Relaxed structures from a DFT study of a 4-layer stack of WS2 in AbA CaC AcA CbC stacking; sites lettered from the bottom, anions in capitals

They can include metastable forms, forms that only their symmetry keeps from distorting, and reference structures, such as a clean host or a free molecule. Many lattices were held, and may come from another functional.

A free-standing sheet (8 S and 4 W atoms), relaxed in r2SCAN+rVV10:
12
Lattice="2.7482 -1.5867 0 2.7482 1.5867 0 0 0 37" pbc="T T F"
S 0 0 7.546
W 1.832 0 9.111
S 0 0 10.676
S 3.664 0 13.805
W 0 0 15.37
S 3.664 0 16.936
S 0 0 20.064
W 3.664 0 21.63
S 0 0 23.195
S 3.664 0 26.324
W 1.832 0 27.889
S 3.664 0 29.454

A free-standing sheet (8 S and 4 W atoms), relaxed in rev-vdW-DF2:
12
Lattice="2.7455 -1.5851 0 2.7455 1.5851 0 0 0 37" pbc="T T F"
S 0 0 7.604
W 1.83 0 9.182
S 0 0 10.761
S 3.661 0 13.813
W 0 0 15.392
S 3.661 0 16.972
S 0 0 20.028
W 3.661 0 21.608
S 0 0 23.187
S 3.661 0 26.239
W 1.83 0 27.818
S 3.661 0 29.396

A free-standing sheet (8 S and 4 W atoms), relaxed in optB86b-vdW:
12
Lattice="2.7439 -1.5842 0 2.7439 1.5842 0 0 0 37" pbc="T T F"
S 0 0 7.577
W 1.829 0 9.156
S 0 0 10.736
S 3.659 0 13.803
W 0 0 15.383
S 3.659 0 16.963
S 0 0 20.037
W 3.659 0 21.617
S 0 0 23.197
S 3.659 0 26.264
W 1.829 0 27.844
S 3.659 0 29.423

A free-standing sheet (8 S and 4 W atoms), relaxed in LDA:
12
Lattice="2.7114 -1.5654 0 2.7114 1.5654 0 0 0 37" pbc="T T F"
S 0 0 7.824
W 1.808 0 9.389
S 0 0 10.954
S 3.615 0 13.893
W 0 0 15.46
S 3.615 0 17.026
S 0 0 19.974
W 3.615 0 21.54
S 0 0 23.107
S 3.615 0 26.046
W 1.808 0 27.611
S 3.615 0 29.176
